Relaxed surfaces of AuLiZn4Si4F30 (P1)

Miller indices refer to the conventional cell with roughly a = 4.8 Å, b = 8.5 Å, c = 11.4 Å, alpha = 99.7°, beta = 77.8°, gamma = 106.3°. A slab's termination, or an adsorbate's site, needn't be the most stable one. Unless it was free, the lattice is the bulk crystal's, which may come from another functional.

A (01-3) slab (3 Au, 90 F, 3 Li, 12 Si and 12 Zn atoms), relaxed in r2SCAN+rVV10 with the first 49 atoms held:
120
Lattice="4.8009 0 0 -0.0017 25.7918 0 0 0 24.708" pbc="T T F"
F 2.979 8.228 10.442
F 3.033 13.305 10.432
F 3.013 23.804 10.384
F 4.047 10.742 10.618
F 3.162 18.646 10.582
F 4.219 21.207 10.693
F 4.154 0.567 10.827
F 4.17 5.63 10.756
F 4.218 16.073 10.779
F 1.567 10.057 11.797
F 0.766 12.678 11.806
F 1.39 20.464 11.841
F 0.802 22.797 11.835
F 0.772 2.138 11.911
F 1.349 4.899 11.885
F 0.786 7.21 11.917
F 1.425 15.413 11.882
F 0.785 17.72 11.893
F 1.353 25.613 11.895
Zn 2.431 3.256 12.21
Si 4.784 5.831 12.335
Li 2.36 8.145 12.347
Zn 2.455 13.789 12.261
Si 0.01 16.261 12.308
Si 0.018 21.369 12.27
Zn 2.396 23.951 12.343
Si 4.799 0.706 12.421
Au 0.009 10.986 12.352
Zn 2.377 18.807 12.491
F 4.035 19.934 12.735
F 3.448 22.244 12.721
F 3.407 1.599 12.812
F 4.01 4.358 12.785
F 3.441 6.669 12.822
F 4.084 14.786 12.788
F 3.426 17.117 12.801
F 4.009 25.044 12.8
F 4.052 9.34 12.9
F 3.233 11.959 12.903
F 0.645 21.511 13.838
F 0.582 0.843 13.95
F 0.636 5.92 13.94
F 0.617 16.418 13.892
F 1.651 3.357 14.126
F 0.765 11.26 14.09
F 1.822 13.822 14.201
F 1.821 8.687 14.286
F 1.755 18.973 14.335
F 1.771 24.036 14.264
F 1.952 18.216 6.974
F 1.931 2.833 7.174
F 1.913 7.936 7.33
F 1.739 12.935 7.323
F 1.902 23.567 7.267
F 3.438 20.072 8.165
F 3.893 2.053 8.314
F 3.374 4.407 8.283
F 4.101 17.403 8.312
F 3.895 22.824 8.348
F 3.882 7.181 8.447
F 3.323 9.522 8.399
F 3.776 12.229 8.404
F 3.223 14.55 8.379
F 3.33 25.144 8.401
Si 2.501 2.993 8.667
Au 2.565 18.418 8.742
Si 2.474 8.078 8.846
Zn 0.083 10.647 8.769
Si 2.377 13.178 8.787
Si 2.478 23.733 8.763
Zn 0.061 5.565 8.937
Zn 0.091 21.279 8.885
Zn 0.053 0.508 9.024
Li 4.669 15.429 9.059
F 1.702 1.542 9.185
F 1.15 3.92 9.155
F 0.995 19.482 9.157
F 1.742 22.204 9.211
F 1.099 24.603 9.249
F 1.677 6.619 9.293
F 1.095 9.038 9.253
F 1.078 14.082 9.342
F 1.708 16.824 9.269
F 1.619 11.715 9.358
F 3.068 3.122 10.289
F 3.713 23.24 15.317
F 3.122 5.32 15.415
F 3.741 7.97 15.432
F 3.135 10.355 15.368
F 3.692 13.032 15.425
F 3.144 15.423 15.366
F 3.161 25.602 15.413
F 3.855 2.665 15.464
F 3.652 18.141 15.463
F 3.178 20.511 15.463
Li 4.779 0.602 15.692
Zn 0.019 6.405 15.676
Zn 4.751 16.556 15.731
Zn 4.795 21.701 15.711
Au 2.306 3.636 15.936
Si 2.345 8.895 15.857
Zn 4.703 11.411 15.886
Si 2.333 13.999 15.852
Si 2.379 24.21 15.9
Si 2.33 19.126 15.978
F 0.926 14.9 16.179
F 1.528 7.444 16.338
F 0.934 9.791 16.275
F 1.464 12.567 16.261
F 1.445 17.685 16.339
F 0.947 20.044 16.308
F 1.554 22.71 16.262
F 1.009 25.046 16.313
F 1.487 2.023 16.484
F 0.737 4.675 16.455
F 2.934 9.083 17.356
F 2.878 14.143 17.363
F 3.023 24.216 17.381
F 2.902 19.214 17.473
F 2.965 3.912 17.681

A (01-3) slab (3 Au, 90 F, 3 Li, 12 Si and 12 Zn atoms), relaxed in r2SCAN+rVV10 with the first 46 atoms held:
120
Lattice="4.8009 0 0 -0.0017 25.7918 0 0 0 24.6682" pbc="T T F"
F 3.157 7.625 10.507
F 4.04 25.513 10.542
F 4.213 10.186 10.618
F 4.213 5.052 10.703
F 4.163 20.401 10.68
F 4.147 15.338 10.752
F 0.761 1.657 11.731
F 1.56 24.828 11.722
F 1.419 4.392 11.806
F 0.779 6.699 11.817
F 1.385 9.443 11.766
F 0.796 11.776 11.759
F 1.347 14.592 11.819
F 0.765 16.909 11.835
F 1.342 19.67 11.809
F 0.779 21.981 11.842
Zn 2.424 18.027 12.135
Zn 2.45 2.768 12.186
Si 0.004 5.24 12.233
Si 0.012 10.348 12.194
Zn 2.391 12.93 12.267
Si 4.792 15.477 12.345
Si 4.777 20.602 12.26
Li 2.353 22.916 12.272
Au 0.002 25.757 12.276
Zn 2.371 7.786 12.415
F 3.443 11.223 12.646
F 4.079 3.765 12.713
F 3.421 6.096 12.726
F 4.03 8.913 12.66
F 4.004 14.023 12.724
F 3.4 16.37 12.736
F 4.003 19.129 12.71
F 3.434 21.44 12.747
F 3.227 0.938 12.827
F 4.045 24.111 12.825
F 0.611 5.397 13.817
F 0.64 10.491 13.763
F 0.575 15.614 13.874
F 0.629 20.691 13.865
F 0.76 0.24 14.015
F 1.816 2.801 14.126
F 1.643 18.128 14.05
F 1.766 13.016 14.188
F 1.814 23.458 14.211
F 1.75 7.952 14.26
F 1.886 17.595 7.11
F 1.91 22.736 7.106
F 1.768 1.963 7.243
F 1.88 12.526 7.15
F 4.052 6.3 7.927
F 3.448 9.017 7.899
F 3.863 11.751 8.243
F 3.347 19.153 8.213
F 3.858 21.908 8.21
F 3.358 24.287 8.179
F 3.782 1.214 8.318
F 3.275 3.539 8.324
F 3.314 14.088 8.281
F 3.848 16.797 8.25
Au 2.562 7.354 8.474
Si 2.457 12.666 8.649
Si 2.464 17.743 8.601
Si 2.482 22.855 8.618
Si 2.399 2.192 8.72
Zn 0.075 25.44 8.679
Zn 0.042 10.171 8.786
Zn 0.025 20.328 8.841
F 1.661 5.75 8.943
F 0.983 8.427 8.911
Zn 0.017 15.229 8.927
Li 4.728 4.527 8.95
F 1.69 11.17 9.103
F 1.09 13.568 9.144
F 1.651 16.31 9.125
F 1.126 18.694 9.095
F 1.643 21.414 9.075
F 1.116 23.83 9.051
F 1.623 0.714 9.263
F 1.1 3.085 9.268
F 3.041 17.88 10.223
F 3.012 22.992 10.188
F 3.012 12.76 10.26
F 3.055 2.282 10.362
F 3.822 12.264 15.077
F 3.693 1.996 15.332
F 3.156 4.385 15.303
F 3.67 7.078 15.329
F 3.228 9.436 15.321
F 3.136 25.114 15.3
F 3.241 14.531 15.428
F 3.84 17.415 15.391
F 3.114 20.071 15.351
F 3.731 22.726 15.352
Li 0.128 15.272 15.638
Zn 0.012 21.167 15.603
Zn 4.779 5.524 15.66
Zn 0.003 10.636 15.75
Si 2.48 13.07 15.739
Zn 4.705 0.389 15.816
Si 2.341 2.968 15.775
Si 2.34 23.659 15.783
Si 2.378 8.079 15.879
Au 2.296 18.39 15.863
F 0.936 3.862 16.118
F 1.739 11.593 16.077
F 1.471 1.529 16.179
F 0.931 24.553 16.203
F 1.485 6.642 16.258
F 1.015 8.997 16.258
F 1.166 13.899 16.345
F 1.521 22.204 16.258
F 1.474 16.772 16.405
F 0.727 19.433 16.38
F 2.892 3.085 17.287
F 3.21 13.028 17.28
F 2.929 23.833 17.282
F 2.995 8.149 17.357
F 4.12 11.172 17.449
F 2.951 18.652 17.612

A (01-3) slab (5 Au, 150 F, 5 Li, 20 Si and 20 Zn atoms), relaxed in r2SCAN+rVV10 with the first 76 atoms held:
200
Lattice="4.8009 0 0 -0.0017 25.7918 0 0 0 31.7237" pbc="T T F"
Si 4.799 0.706 12.421
Zn 2.377 18.807 12.491
F 4.035 19.934 12.735
F 3.448 22.244 12.721
F 3.407 1.599 12.812
F 4.01 4.358 12.785
F 3.441 6.669 12.822
F 4.084 14.786 12.788
F 3.426 17.117 12.801
F 4.009 25.044 12.8
F 4.052 9.34 12.9
F 3.233 11.959 12.903
F 0.645 21.511 13.838
F 0.582 0.843 13.95
F 0.636 5.92 13.94
F 0.617 16.418 13.892
F 1.651 3.357 14.126
F 0.765 11.26 14.09
F 1.822 13.822 14.201
F 1.821 8.687 14.286
F 1.755 18.973 14.335
F 1.771 24.036 14.264
F 3.971 2.672 15.305
F 3.17 5.293 15.314
F 3.794 13.078 15.349
F 3.206 15.412 15.343
F 3.828 8.027 15.39
F 3.189 10.334 15.401
F 3.757 18.228 15.403
F 3.175 20.544 15.419
F 3.751 23.305 15.393
F 3.188 25.616 15.425
Zn 0.033 21.662 15.718
Zn 0.058 6.403 15.769
Si 2.414 8.876 15.816
Si 2.422 13.983 15.778
Si 2.385 24.237 15.843
Li 4.764 0.759 15.855
Au 2.413 3.6 15.859
Zn -0.001 16.566 15.85
Si 2.4 19.112 15.929
Zn 4.781 11.422 15.999
F 1.638 12.548 16.243
F 1.051 14.859 16.229
F 1.687 7.401 16.296
F 1.029 9.731 16.309
F 1.612 17.659 16.307
F 1.008 20.006 16.319
F 1.612 22.765 16.293
F 1.042 25.076 16.33
F 1.655 1.955 16.408
F 0.836 4.573 16.411
F 3.049 14.126 17.346
F 3.021 9.033 17.4
F 3.038 24.326 17.448
F 2.984 19.249 17.458
F 3.169 3.875 17.598
F 4.053 21.763 17.634
F 4.226 6.436 17.709
F 4.225 1.302 17.794
F 4.159 11.587 17.843
F 4.175 16.651 17.771
F 1.572 21.078 18.813
F 0.772 23.699 18.822
F 1.432 0.642 18.897
F 0.792 2.949 18.908
F 1.397 5.693 18.857
F 0.809 8.026 18.851
F 1.36 10.842 18.911
F 0.778 13.158 18.927
F 1.354 15.92 18.9
F 0.791 18.231 18.933
Zn 2.437 14.276 19.226
Si 0.017 1.49 19.324
Si 0.025 6.598 19.286
Zn 2.461 24.81 19.277
F 1.873 18.209 6.936
F 1.864 2.851 7.165
F 1.883 7.953 7.179
F 1.841 23.59 7.232
F 1.697 12.941 7.332
F 3.376 20.086 8.118
F 3.834 2.034 8.275
F 3.348 4.393 8.274
F 3.842 7.14 8.284
F 3.331 9.516 8.251
F 4.04 17.415 8.266
F 3.836 22.803 8.287
F 3.745 12.229 8.392
F 3.202 14.553 8.363
F 3.3 25.139 8.362
Si 2.458 2.994 8.647
Si 2.46 8.083 8.68
Au 2.506 18.432 8.694
Si 2.435 23.73 8.72
Zn 0.042 10.659 8.778
Si 2.355 13.185 8.786
Zn 0.015 21.275 8.904
Zn 0.004 0.505 9.005
Zn 0.004 5.58 8.956
F 1.095 9.051 9.131
Li 4.638 15.429 9.076
F 0.935 19.493 9.124
F 1.65 1.549 9.175
F 1.13 3.931 9.175
F 1.636 6.637 9.159
F 1.658 16.84 9.241
F 1.679 22.215 9.176
F 1.076 24.614 9.241
F 1.594 11.727 9.374
F 1.07 14.094 9.362
F 3.066 3.095 10.263
F 3.002 8.22 10.255
F 3.014 23.785 10.325
F 3.054 13.319 10.416
F 3.137 18.699 10.51
F 4.013 10.714 10.65
F 4.163 21.203 10.727
F 4.15 0.549 10.839
F 4.133 5.624 10.793
F 4.21 16.093 10.79
F 1.552 10.049 11.788
F 0.758 12.678 11.823
F 1.368 20.456 11.82
F 0.806 22.779 11.819
F 0.784 2.121 11.902
F 1.34 4.888 11.88
F 0.789 7.194 11.899
F 1.42 15.414 11.88
F 0.789 17.719 11.897
F 1.351 25.596 11.897
Zn 2.452 3.258 12.153
Li 2.399 8.128 12.179
Zn 2.456 13.77 12.237
Si 0.013 16.257 12.322
Si 0.015 21.366 12.29
Zn 2.404 23.963 12.328
Si 4.785 5.829 12.355
Au 0.006 10.981 12.361
Si 4.794 16.843 19.341
Zn 2.392 9.178 19.416
Si 0.004 11.726 19.428
Li 2.367 19.15 19.371
Au 0.017 22.008 19.359
Zn 2.367 4.059 19.546
F 4.037 5.147 19.739
F 3.452 7.46 19.728
F 4.089 0.019 19.813
F 3.449 2.349 19.838
F 4.015 10.284 19.815
F 3.421 12.635 19.827
F 4.016 15.395 19.807
F 3.469 17.7 19.856
F 4.052 20.372 19.924
F 3.253 22.988 19.922
F 0.646 6.709 20.844
F 0.671 1.64 20.881
F 0.6 11.883 20.948
F 0.691 16.937 20.924
F 0.808 22.282 21.074
F 1.724 14.435 21.21
F 1.743 9.246 21.298
F 1.853 24.85 21.278
F 1.743 4.172 21.411
F 1.758 19.692 21.476
F 3.699 8.447 22.337
F 3.209 0.645 22.418
F 3.17 10.811 22.412
F 3.175 21.362 22.437
F 3.668 3.359 22.511
F 3.192 5.727 22.484
F 3.941 13.704 22.531
F 3.218 16.375 22.481
F 3.751 18.987 22.523
F 3.736 24.043 22.461
Zn 0.012 1.791 22.732
Zn 0.006 6.916 22.724
Li 4.781 11.625 22.69
Zn 0.13 17.468 22.676
Si 2.379 9.433 22.928
Zn 4.757 22.433 22.917
Si 2.383 25.022 22.911
Si 2.35 4.35 23.034
Au 2.401 14.69 23.007
Si 2.379 19.927 23.001
F 0.991 0.148 23.246
F 1.542 7.946 23.305
F 1.021 10.292 23.339
F 1.507 23.591 23.311
F 1.468 2.915 23.421
F 0.972 5.28 23.367
F 0.991 20.864 23.433
F 1.575 13.079 23.542
F 0.836 15.741 23.502
F 1.554 18.491 23.522
F 3.036 9.449 24.401
F 2.941 25.147 24.416
F 2.939 4.459 24.519
F 3.013 20.135 24.469
F 3.067 14.954 24.75
